Relaxed point defects in Al2SiO5 (P-1)

Each is one defect in a periodic cell, named by the atoms that it adds and removes. Nearby atoms may have rearranged, and its site needn't be the most stable one. Unless it was free, the lattice is the bulk crystal's, which may come from another functional.

One interstitial Ar atom (Al24ArO60Si12), loosely relaxed in r2SCAN:
97
Lattice="-1.0921 7.853 -5.4575 8.2006 0.3096 -5.4587 -3.8852 -7.242 -5.4605" pbc="T T T"
O 2.431 -0.34 -14.539
O 0.442 1.125 -13.471
O 4.198 -2.062 -12.896
O 2.94 1.856 -12.771
Si 4.424 1.201 -12.56
O 0.822 2.992 -11.956
O 2.928 -4.493 -11.885
Si 0.994 -1.842 -11.948
Al 1.37 1.259 -11.855
Si 5.975 5.702 -11.877
O 1.82 -0.472 -11.624
O 4.281 0.144 -11.351
O -2.75 0.125 -11.274
Al 4.889 -1.61 -11.218
O 3.165 4.051 -11.164
O 1.109 -2.846 -10.679
Al -0.612 2.828 -10.675
Al 1.483 -4.686 -10.65
O -0.065 1.059 -10.58
O 6.028 4.719 -10.581
O 4.593 -5.933 -10.221
O 2.461 1.684 -10.227
Al -4.174 -0.104 -10.026
Al 2.923 -0.05 -10.024
O 3.478 -1.823 -9.93
Si 3.304 3.048 -9.885
O -0.105 -4.955 -9.589
O -1.195 -1.212 -9.579
O 5.633 -0.735 -9.601
O -2.29 2.469 -9.593
O 4.86 2.592 -9.577
O 3.796 6.322 -9.598
Si -0.139 0.023 -9.323
Si 4.833 7.568 -9.322
O 1.338 -0.651 -9.117
O 2.249 -4.272 -8.97
Al 1.884 -2.43 -8.998
O 0.09 3.273 -8.953
Al -0.15 5.129 -8.92
Al 6.847 5.131 -8.927
O 4.815 -3.791 -8.584
O -2.23 -3.717 -8.564
O 2.742 3.831 -8.571
Al -2.503 -1.786 -8.409
Al 4.524 -1.652 -8.396
O -3.269 0.049 -8.394
Al 2.493 5.793 -8.406
O 3.728 0.082 -8.339
Al 0.781 -4.885 -7.981
O -0.603 0.837 -7.996
O 6.537 0.915 -7.953
O 0.468 -2.915 -7.913
Al -1.361 2.623 -7.947
Al 5.724 2.692 -7.942
O 5.439 4.616 -7.794
O -1.452 4.553 -7.541
Al -3.651 -4.237 -7.427
Al 3.474 -4.23 -7.427
O 3.108 -2.37 -7.417
Al 1.343 3.333 -7.393
O 1.017 5.179 -7.426
O 1.861 1.575 -7.25
Si -1.598 -6.665 -7.053
Si 3.334 0.905 -7.021
O -0.538 -5.428 -6.795
O 5.516 -1.731 -6.839
O -2.712 2.115 -6.794
O 4.395 2.132 -6.78
O 3.329 5.856 -6.782
O -1.611 -1.76 -6.748
Si 0.006 -2.144 -6.563
O -0.256 2.723 -6.428
Al 0.293 0.99 -6.346
Al 7.397 0.991 -6.326
O 0.776 -0.746 -6.183
O -1.429 6.787 -6.126
O 3.316 -0.164 -5.789
O -2.985 -3.866 -5.726
Al 3.902 -1.967 -5.723
O 2.109 3.751 -5.69
Al 1.742 5.59 -5.718
O 0.436 -3.185 -5.404
Al -1.745 2.587 -5.185
O -1.11 0.839 -5.114
O 5.954 0.762 -5.112
O 1.406 1.368 -4.74
Al 1.882 -0.366 -4.557
O 0.269 5.391 -4.473
Si -2.791 -4.882 -4.431
O 2.474 -2.107 -4.436
Si 2.228 2.748 -4.411
Ar -1.414 -2.928 -4.092
Si -1.239 -0.156 -3.849
O 0.219 -0.958 -3.668
O -0.979 2.981 -3.47
O 2.759 -0.24 -2.911
O 0.799 1.236 -1.81

One interstitial Ar atom (Al24ArO60Si12, charge +2), relaxed in r2SCAN:
97
Lattice="-1.0921 7.853 -5.4575 8.2006 0.3096 -5.4587 -3.8852 -7.242 -5.4605" pbc="T T T"
O 2.415 -0.327 -14.535
O 0.451 1.183 -13.424
O 4.18 -2.065 -12.897
O 2.963 1.86 -12.772
Si 4.447 1.17 -12.52
O 0.83 2.99 -12.012
O 2.953 -4.502 -11.892
Si 0.999 -1.856 -11.928
Si 5.979 5.724 -11.886
Al 1.392 1.229 -11.804
O 1.831 -0.478 -11.604
O -2.743 0.141 -11.274
O 4.356 0.138 -11.27
Al 4.937 -1.648 -11.214
O 3.402 4.075 -11.224
Ar 1.059 4.384 -10.91
Al 1.495 -4.674 -10.663
O 1.117 -2.841 -10.643
Al -0.945 2.747 -10.559
O 6.069 4.724 -10.617
O -0.071 1.102 -10.55
O 2.491 1.719 -10.258
O 4.599 -5.872 -10.227
Al -4.183 -0.069 -10.015
Al 2.953 -0.058 -10.012
O 3.505 -1.822 -9.941
Si 3.395 3.063 -9.914
O -0.113 -4.938 -9.605
O -1.188 -1.212 -9.584
O 5.937 -1.186 -9.622
O 4.901 2.579 -9.555
O 3.763 6.361 -9.577
O -2.358 2.506 -9.52
Si -0.139 0.02 -9.305
Si 4.834 7.604 -9.287
O 1.352 -0.637 -9.086
Al 1.904 -2.406 -8.953
O 2.273 -4.255 -8.949
O -0.017 3.294 -8.919
Al 6.843 5.134 -8.921
Al -0.454 5.145 -8.775
O 2.699 3.863 -8.655
O -2.215 -3.697 -8.581
O 4.971 -3.654 -8.649
Al 4.643 -1.719 -8.474
Al -2.537 -1.759 -8.432
O -3.286 0.056 -8.384
O 3.838 0.073 -8.379
Al 2.493 5.762 -8.351
Al 0.72 -4.852 -8.018
O -0.626 0.838 -7.989
O 6.497 0.857 -7.986
Al -1.43 2.63 -7.898
Al 5.749 2.671 -7.938
O 5.428 4.609 -7.787
O 0.514 -2.949 -7.715
O -1.756 4.566 -7.721
Al 3.668 -4.232 -7.595
Al -3.631 -4.222 -7.448
O 3.231 -2.381 -7.448
Al 1.308 3.318 -7.415
O 0.941 5.167 -7.417
O 1.859 1.549 -7.283
Si -1.623 -6.693 -7.082
Si 3.35 0.891 -7.064
O 5.572 -1.593 -6.852
O -0.552 -5.45 -6.793
O -1.688 -1.667 -6.815
O 4.4 2.124 -6.785
O 3.326 5.85 -6.764
O -2.725 2.099 -6.749
Si -0.182 -2.152 -6.455
Al 0.26 0.969 -6.357
Al 7.395 0.982 -6.354
O -0.293 2.734 -6.429
O 0.721 -0.808 -6.11
O -1.387 6.785 -6.141
O -2.857 -3.811 -5.753
Al 4.16 -1.836 -5.814
O 3.282 -0.192 -5.819
O 2.096 3.752 -5.726
Al 1.717 5.586 -5.707
Al -1.724 2.561 -5.155
O -0.188 -3.165 -5.147
O -1.144 0.775 -5.1
O 5.955 0.771 -5.095
O 1.382 1.391 -4.765
Al 1.821 -0.316 -4.564
Si -2.765 -4.812 -4.484
O 0.259 5.415 -4.477
Si 2.214 2.768 -4.439
O 2.374 -2.079 -4.35
Si -1.235 -0.258 -3.85
O 0.248 -0.947 -3.597
O -0.967 2.977 -3.472
O 2.761 -0.27 -2.945
O 0.796 1.239 -1.834

One interstitial Ar atom (Al24ArO60Si12, charge -2), loosely relaxed in r2SCAN:
97
Lattice="-1.0921 7.853 -5.4575 8.2006 0.3096 -5.4587 -3.8852 -7.242 -5.4605" pbc="T T T"
O 2.388 -0.366 -14.562
O 0.473 1.137 -13.485
O 4.138 -2.023 -12.94
O 2.969 1.838 -12.77
Si 4.445 1.195 -12.558
Si 0.97 -1.822 -11.959
O 0.905 2.996 -11.988
Al 1.397 1.269 -11.863
Si 5.931 5.693 -11.907
O 1.829 -0.469 -11.643
O 4.304 0.141 -11.335
Al 4.831 -1.642 -11.236
O -2.813 0.074 -11.218
O 3.155 4.071 -11.156
Al 1.441 -4.679 -10.673
O 1.072 -2.83 -10.695
Al -0.551 2.85 -10.671
O -0.03 1.067 -10.578
O 6.004 4.708 -10.613
O 2.466 1.685 -10.23
O 4.394 -5.987 -10.138
Al -4.226 -0.113 -10.03
Al 2.929 -0.042 -9.995
O 3.427 -1.812 -9.945
Si 3.277 3.072 -9.879
O -0.118 -4.931 -9.592
O -1.21 -1.2 -9.566
O 5.633 -0.842 -9.586
O 4.834 2.593 -9.59
O 3.742 6.361 -9.57
O -2.14 2.424 -9.493
Si -0.152 0.038 -9.318
Si 4.814 7.581 -9.347
O 1.325 -0.642 -9.126
O 2.238 -4.269 -9.017
Al 1.877 -2.423 -9.018
O 0.145 3.307 -8.929
Al 6.808 5.132 -8.949
Al -0.155 5.153 -8.913
O 4.879 -3.804 -8.707
O -2.265 -3.696 -8.569
O 2.746 3.822 -8.554
Al 4.562 -1.854 -8.451
Al -2.528 -1.777 -8.407
O -3.281 0.033 -8.389
O 3.718 0.062 -8.336
Al 2.407 6.063 -8.311
Al 0.824 -4.877 -7.99
O -0.589 0.838 -7.976
O 6.41 0.892 -7.966
Al 5.657 2.684 -7.952
O 0.475 -2.885 -7.937
Al -1.342 2.651 -7.923
O 5.395 4.626 -7.808
O -1.511 4.57 -7.603
Al 3.558 -4.257 -7.539
Al -3.733 -4.224 -7.46
O 3.109 -2.406 -7.445
Al 1.376 3.362 -7.41
O 0.998 5.199 -7.402
O 1.839 1.583 -7.25
Si 3.304 0.883 -7.029
O -0.407 -5.33 -6.806
O -1.604 -1.768 -6.77
O 5.473 -1.753 -6.835
O -2.702 2.103 -6.772
O 4.329 2.142 -6.788
O 3.31 5.904 -6.751
Si -1.766 -6.352 -6.689
Si 0.033 -2.125 -6.573
O -0.272 2.74 -6.407
O 6.718 2.75 -6.447
Al 0.287 1.001 -6.33
Al 7.333 0.992 -6.35
O 0.757 -0.718 -6.173
O -1.492 6.776 -6.154
O -3.142 -3.784 -5.796
O 3.268 -0.151 -5.771
Al 3.845 -1.958 -5.713
O 2.103 3.776 -5.683
Al 1.698 5.61 -5.701
O 0.589 -3.145 -5.433
O 5.861 0.747 -5.154
Al -1.773 2.574 -5.182
O -1.141 0.825 -5.09
Si -2.598 -5.125 -4.836
O 1.377 1.414 -4.746
O 0.228 5.37 -4.467
O 2.462 -2.004 -4.353
Al 1.864 -0.269 -4.393
Si 2.218 2.774 -4.402
Ar -1.364 -3.026 -4.302
Si -1.291 -0.188 -3.833
O 0.169 -0.966 -3.653
O -1.04 2.989 -3.484
O 2.659 -0.09 -2.735
O 0.597 1.24 -1.983

One interstitial Ar atom (Al24ArO60Si12, charge -1, atomic moments summing to 0.5 μB), loosely relaxed in r2SCAN:
97
Lattice="-1.0921 7.853 -5.4575 8.2006 0.3096 -5.4587 -3.8852 -7.242 -5.4605" pbc="T T T"
O 2.395 -0.352 -14.554
O 0.449 1.136 -13.483
O 4.155 -2.034 -12.923
O 2.95 1.846 -12.771
Si 4.43 1.2 -12.558
Si 0.974 -1.826 -11.954
O 0.863 2.999 -11.979
O 2.866 -4.488 -11.898
Al 1.376 1.271 -11.864
Si 5.942 5.696 -11.896
O 1.817 -0.464 -11.636
O 4.285 0.147 -11.341
Al 4.851 -1.623 -11.231
O -2.798 0.097 -11.231
O 3.154 4.064 -11.169
Al 1.452 -4.68 -10.666
O 1.081 -2.834 -10.69
Al -0.585 2.846 -10.675
O -0.054 1.068 -10.582
O 6.004 4.715 -10.599
O 4.453 -5.975 -10.178
O 2.455 1.694 -10.223
Al -4.214 -0.11 -10.027
Al 2.914 -0.039 -10.014
O 3.442 -1.811 -9.941
Si 3.28 3.072 -9.883
O -0.118 -4.937 -9.594
O -1.211 -1.202 -9.574
O 5.626 -0.787 -9.6
O 4.834 2.6 -9.581
O 3.755 6.344 -9.587
O -2.206 2.441 -9.526
Si -0.154 0.036 -9.323
Si 4.81 7.578 -9.339
O 1.325 -0.641 -9.125
O 2.237 -4.268 -9.001
Al 1.873 -2.424 -9.018
O 0.116 3.298 -8.941
Al -0.164 5.148 -8.912
Al 6.817 5.136 -8.941
O 4.854 -3.839 -8.703
O -2.257 -3.7 -8.57
O 2.732 3.856 -8.569
Al -2.525 -1.776 -8.41
Al 4.53 -1.722 -8.428
O -3.285 0.044 -8.393
Al 2.442 5.912 -8.358
O 3.718 0.063 -8.334
Al 0.8 -4.873 -7.99
O -0.599 0.84 -7.985
O 6.453 0.906 -7.962
O 0.469 -2.89 -7.931
Al -1.354 2.64 -7.933
Al 5.68 2.693 -7.949
O 5.407 4.627 -7.803
O -1.493 4.559 -7.573
Al 3.524 -4.246 -7.505
Al -3.704 -4.221 -7.448
O 3.114 -2.397 -7.445
Al 1.35 3.351 -7.401
O 0.993 5.191 -7.409
O 1.845 1.583 -7.256
Si 3.31 0.895 -7.025
Si -1.696 -6.5 -6.863
O -0.473 -5.354 -6.807
O -1.612 -1.758 -6.762
O 5.484 -1.746 -6.846
O -2.712 2.111 -6.779
O 4.349 2.141 -6.789
O 3.312 5.885 -6.764
Si 0.015 -2.128 -6.571
O -0.268 2.735 -6.417
Al 0.284 0.998 -6.336
Al 7.349 0.993 -6.341
O 0.763 -0.726 -6.171
O -1.476 6.781 -6.146
O -3.078 -3.804 -5.776
O 3.281 -0.156 -5.778
Al 3.861 -1.962 -5.722
O 2.099 3.769 -5.688
Al 1.709 5.604 -5.709
O 0.516 -3.16 -5.427
Al -1.768 2.584 -5.184
O -1.134 0.837 -5.102
O 5.887 0.753 -5.141
O 1.385 1.398 -4.744
Si -2.706 -4.999 -4.628
Al 1.866 -0.309 -4.46
O 0.237 5.381 -4.471
O 2.459 -2.043 -4.389
Si 2.217 2.767 -4.407
Ar -1.388 -2.975 -4.209
Si -1.274 -0.167 -3.841
O 0.183 -0.956 -3.656
O -1.021 2.989 -3.478
O 2.683 -0.151 -2.787
O 0.666 1.246 -1.912

One interstitial Ar atom (Al24ArO60Si12, charge +1, atomic moments summing to 1 μB), loosely relaxed in r2SCAN:
97
Lattice="-1.0921 7.853 -5.4575 8.2006 0.3096 -5.4587 -3.8852 -7.242 -5.4605" pbc="T T T"
O 2.43 -0.342 -14.547
O 0.453 1.127 -13.464
O 4.175 -2.069 -12.918
O 2.957 1.858 -12.761
Si 4.439 1.194 -12.541
O 2.924 -4.493 -11.888
Si 0.999 -1.842 -11.948
Al 1.381 1.257 -11.851
O 0.821 2.996 -11.948
Si 5.959 5.711 -11.892
O 1.841 -0.475 -11.621
Al 4.81 -1.648 -11.262
O -2.748 0.133 -11.258
O 4.326 0.137 -11.306
O 3.163 4.05 -11.161
Al 1.481 -4.691 -10.652
O 1.117 -2.849 -10.682
Al -0.603 2.792 -10.67
O -0.06 1.046 -10.578
O 6.038 4.715 -10.61
O 4.591 -5.926 -10.2
O 2.459 1.682 -10.225
Al -4.175 -0.105 -10.021
Al 2.911 -0.049 -10.011
O 3.484 -1.82 -9.925
Si 3.3 3.049 -9.88
O -0.102 -4.962 -9.587
O -1.19 -1.219 -9.57
O -2.296 2.55 -9.594
O 4.856 2.593 -9.577
O 3.79 6.323 -9.589
O 5.683 -0.812 -9.514
Si -0.139 0.018 -9.315
Si 4.832 7.567 -9.32
O 1.341 -0.656 -9.105
O 2.265 -4.277 -8.966
Al 1.882 -2.439 -9.007
O 0.085 3.29 -8.956
Al 6.837 5.129 -8.949
Al -0.123 5.145 -8.849
O -2.236 -3.723 -8.565
O 4.859 -3.724 -8.584
O 2.738 3.833 -8.566
Al -2.514 -1.792 -8.423
Al 4.501 -1.695 -8.36
O -3.271 0.043 -8.381
Al 2.5 5.793 -8.393
O 3.759 0.073 -8.35
Al 0.786 -4.906 -7.983
O -0.609 0.847 -8
O 0.468 -2.926 -7.927
O 6.528 0.923 -7.947
Al -1.369 2.648 -7.944
Al 5.712 2.706 -7.941
O 5.435 4.619 -7.801
O -1.529 4.579 -7.623
Al -3.661 -4.252 -7.45
Al 3.485 -4.228 -7.421
O 3.088 -2.381 -7.407
Al 1.357 3.325 -7.381
O 1.016 5.175 -7.399
O 1.863 1.562 -7.256
Si -1.598 -6.668 -7.046
Si 3.341 0.898 -7.026
O -0.536 -5.43 -6.786
O -1.628 -1.764 -6.766
O 5.495 -1.72 -6.815
O -2.708 2.116 -6.79
O 4.392 2.128 -6.782
O 3.334 5.86 -6.772
Si -0.01 -2.12 -6.617
Al 0.288 0.995 -6.352
O -0.265 2.735 -6.432
Al 7.392 0.994 -6.312
O 0.759 -0.751 -6.182
O -1.429 6.787 -6.138
O 3.308 -0.173 -5.796
O -3.018 -3.862 -5.73
Al 3.899 -1.971 -5.707
O 2.116 3.747 -5.687
Al 1.75 5.591 -5.705
O 0.437 -3.208 -5.443
Al -1.754 2.584 -5.185
O -1.127 0.818 -5.11
O 5.952 0.761 -5.109
O 1.399 1.364 -4.742
Al 1.897 -0.362 -4.552
O 0.269 5.391 -4.478
Si -2.812 -4.866 -4.432
O 2.461 -2.114 -4.426
Si 2.231 2.743 -4.41
Ar -1.347 -2.835 -4.306
Si -1.183 -0.132 -3.813
O 0.247 -0.951 -3.645
O -0.987 2.976 -3.48
O 2.764 -0.244 -2.903
O 0.795 1.231 -1.803
